Relaxed crystal structures

LiReO4 (R-3), relaxed in r2SCAN+rVV10:
{"group": "R-3", "cell": {"a": 5.773, "c": 21.372}, "sites": [["Li", "6c", 0, 0, 0.5779], ["Re", "6c", 0, 0, 0.7492], ["O", "6c", 0, 0, 0.6684], ["O", "18f", 0.4196, 0.3946, 0.1087]]}

RePN4 (R-3m), relaxed in r2SCAN+rVV10:
{"group": "R-3m", "cell": {"a": 5.568, "c": 22.533}, "sites": [["Re", "6c", 0, 0, 0.2396], ["P", "6c", 0, 0, 0.0885], ["N", "6c", 0, 0, 0.1625], ["N", "18h", 0.1577, 0.8423, 0.9338]]}

RePN4 (I-4), relaxed in r2SCAN+rVV10:
{"group": "I-4", "cell": {"a": 5.279, "c": 7.775}, "sites": [["Re", "2a", 0, 0, 0], ["P", "2c", 0, 0.5, 0.25], ["N", "8g", 0.0834, 0.2641, 0.1312]]}

AgReS4 (I222), relaxed in r2SCAN+rVV10:
{"group": "I222", "cell": {"a": 9.76, "b": 5.253, "c": 5.723}, "sites": [["Re", "2a", 0, 0, 0], ["Ag", "2c", 0, 0, 0.5], ["S", "8k", 0.1322, 0.2474, 0.2021]]}

Be2ReO5F (P-1), relaxed in r2SCAN+rVV10:
{"group": "P-1", "cell": {"a": 4.945, "b": 5.312, "c": 10.039, "alpha": 99.23, "beta": 95.42, "gamma": 119.72}, "sites": [["Be", "2i", 0.1215, 0.2149, 0.0747], ["Be", "2i", 0.4477, 0.8633, 0.0754], ["Re", "2i", 0.5279, 0.2876, 0.3361], ["O", "2i", 0.2505, 0.0005, 0.001], ["O", "2i", 0.2014, 0.2758, 0.2413], ["O", "2i", 0.5357, 0.9836, 0.2419], ["O", "2i", 0.873, 0.6021, 0.3342], ["O", "2i", 0.4932, 0.2504, 0.5003], ["F", "2i", 0.2679, 0.52, 0.0365]]}

BeGaReO6 (P21), relaxed in r2SCAN+rVV10:
{"group": "P2_1", "cell": {"a": 5.854, "b": 4.792, "c": 8.485, "beta": 103.41}, "sites": [["Be", "2a", 0.8969, 0, 0.0529], ["Ga", "2a", 0.3847, -0.0111, 0.0675], ["Re", "2a", 0.2154, 0.1627, 0.3868], ["O", "2a", 0.8953, 0.3126, -0.0157], ["O", "2a", 0.3581, 0.3504, -0.0086], ["O", "2a", 0.9514, 0.0477, 0.2636], ["O", "2a", 0.4406, 0.0396, 0.2952], ["O", "2a", 0.2222, 0.5183, 0.3859], ["O", "2a", 0.2527, 1.0454, 0.5802]]}

BeGaReO6 (P1), relaxed in r2SCAN+rVV10:
{"group": "P1", "cell": {"a": 5.825, "b": 4.788, "c": 9.217, "alpha": 92.14, "beta": 96.81, "gamma": 89.7}, "sites": [["Be", "1a", 0.906, 0.989, 0.066], ["Be", "1a", 0.1221, 0.4832, 0.9747], ["Ga", "1a", 0.3859, -0.0174, 0.0802], ["Ga", "1a", 0.6458, 0.4784, -0.0453], ["Re", "1a", 0.7337, 0.1662, 0.3648], ["Re", "1a", 0.2827, 0.3467, 0.6777], ["O", "1a", 0.9109, 0.3006, 0.0109], ["O", "1a", 0.1191, 0.8002, 0.0318], ["O", "1a", 0.3753, 0.3395, 0.012], ["O", "1a", 0.6556, 0.8437, 0.02], ["O", "1a", 0.9379, 1.033, 0.2572], ["O", "1a", 0.4611, 1.0332, 0.285], ["O", "1a", 0.7243, 0.5201, 0.3514], ["O", "1a", 0.7911, 0.0841, 0.5437], ["O", "1a", 0.0788, 0.4903, 0.7831], ["O", "1a", 0.5611, 0.4756, 0.7503], ["O", "1a", 0.2875, -0.0067, 0.6932], ["O", "1a", 0.2239, 0.4219, 0.4982]]}

BeAlReO6 (P1), relaxed in r2SCAN+rVV10:
{"group": "P1", "cell": {"a": 5.79, "b": 4.991, "c": 7.756, "alpha": 81.36, "beta": 102.81, "gamma": 90.15}, "sites": [["Be", "1a", 0.9, 0.989, 0.066], ["Be", "1a", 0.1162, 0.5037, 1.014], ["Al", "1a", 0.3772, -0.0155, 0.0832], ["Al", "1a", 0.6668, 0.4957, 0.0723], ["Re", "1a", 0.7229, 0.086, 0.4531], ["Re", "1a", 0.309, 0.3953, 0.7216], ["O", "1a", 0.9173, 0.3013, 0.0624], ["O", "1a", 0.1148, 0.8019, 0.0676], ["O", "1a", 0.3792, 0.3482, 0.0605], ["O", "1a", 0.6598, 0.8487, 0.0757], ["O", "1a", 0.9654, 0.9109, 0.4352], ["O", "1a", 0.465, 0.9415, 0.3418], ["O", "1a", 0.7286, 0.4113, 0.3321], ["O", "1a", 0.7302, 0.099, 0.6732], ["O", "1a", 0.0711, 0.5527, 0.775], ["O", "1a", 0.5728, 0.5531, 0.8051], ["O", "1a", 0.3096, 0.052, 0.8103], ["O", "1a", 0.2649, 0.4194, 0.4962]]}

MgScReO6 (P-1), relaxed in r2SCAN+rVV10:
{"group": "P-1", "cell": {"a": 4.221, "b": 4.217, "c": 12.717, "alpha": 91.38, "beta": 91.4, "gamma": 89.9}, "sites": [["Mg", "2i", 0.7564, 0.0062, 0.0894], ["Sc", "2i", 0.2607, 0.5113, 0.0999], ["Re", "2i", -0.0034, 0.2475, 0.3377], ["O", "2i", 0.2559, 0.0052, 0.0773], ["O", "2i", 0.7552, 0.5061, 0.0744], ["O", "2i", 0.7652, 0.0165, 0.248], ["O", "2i", 0.2361, 0.4893, 0.2588], ["O", "2i", 0.226, 0.0125, 0.4143], ["O", "2i", 0.7608, 0.4754, 0.4145]]}

BeGaReO6 (P21212), relaxed in r2SCAN+rVV10:
{"group": "P2_12_12", "cell": {"a": 4.494, "b": 4.434, "c": 11.525}, "sites": [["Be", "2b", 0, 0.5, 0.1625], ["Ga", "2a", 0, 0, 0.0006], ["Re", "2a", 0, 0, 0.3349], ["O", "4c", 0.211, 0.7055, 0.0815], ["O", "4c", 0.1857, 0.2641, 0.2446], ["O", "4c", 0.251, 0.8149, 0.4178]]}

BeAlReO6 (P-421m), relaxed in r2SCAN+rVV10:
{"group": "P-42_1m", "cell": {"a": 4.307, "c": 10.97}, "sites": [["Be", "2c", 0, 0.5, 0.1679], ["Al", "2a", 0, 0, 0], ["Re", "2c", 0, 0.5, 0.6855], ["O", "4e", 0.2137, 0.7137, 0.0804], ["O", "4e", 0.2547, 0.7547, 0.7655], ["O", "4e", 0.2777, 0.7777, 0.4064]]}

BeGaReO6 (P21), relaxed in r2SCAN+rVV10:
{"group": "P2_1", "cell": {"a": 5.23, "b": 4.739, "c": 9.64, "beta": 95.7}, "sites": [["Be", "2a", 0.9244, 0, 0.059], ["Ga", "2a", 0.6195, 0.5002, 0.0824], ["Re", "2a", 0.2631, 0.686, 0.3388], ["O", "2a", 0.9226, 0.3381, 0.0553], ["O", "2a", 0.6338, 0.8822, 0.0521], ["O", "2a", 0.0732, 0.881, 0.2143], ["O", "2a", 0.4808, 0.4712, 0.2526], ["O", "2a", 0.4222, 0.9244, 0.4469], ["O", "2a", 0.0669, 0.4792, 0.4247]]}

BeAlReO6 (P21), relaxed in r2SCAN+rVV10:
{"group": "P2_1", "cell": {"a": 5.718, "b": 4.715, "c": 8.634, "beta": 102.72}, "sites": [["Be", "2a", 0.8942, 0, 0.049], ["Al", "2a", 0.3889, 0.9953, 0.0675], ["Re", "2a", 0.2135, 0.1629, 0.3774], ["O", "2a", 0.8847, 0.3191, 0.9837], ["O", "2a", 0.3646, 0.341, 0.9892], ["O", "2a", 0.9433, 0.0497, 0.2593], ["O", "2a", 0.4388, 0.0418, 0.2798], ["O", "2a", 0.2207, 0.5241, 0.3798], ["O", "2a", 0.254, 0.0405, 0.5667]]}

BeGaReO6 (P21), relaxed in r2SCAN:
{"group": "P2_1", "cell": {"a": 5.836, "b": 4.799, "c": 9.09, "beta": 102.86}, "sites": [["Be", "2a", 0.8963, 0, 0.0491], ["Ga", "2a", 0.3857, 0.9895, 0.0661], ["Re", "2a", 0.2107, 0.1554, 0.3647], ["O", "2a", 0.8942, 0.3121, 0.9841], ["O", "2a", 0.3584, 0.3489, 0.992], ["O", "2a", 0.9484, 0.0482, 0.2459], ["O", "2a", 0.4389, 0.0362, 0.2787], ["O", "2a", 0.2201, 0.5099, 0.3692], ["O", "2a", 0.2404, 0.0318, 0.5433]]}
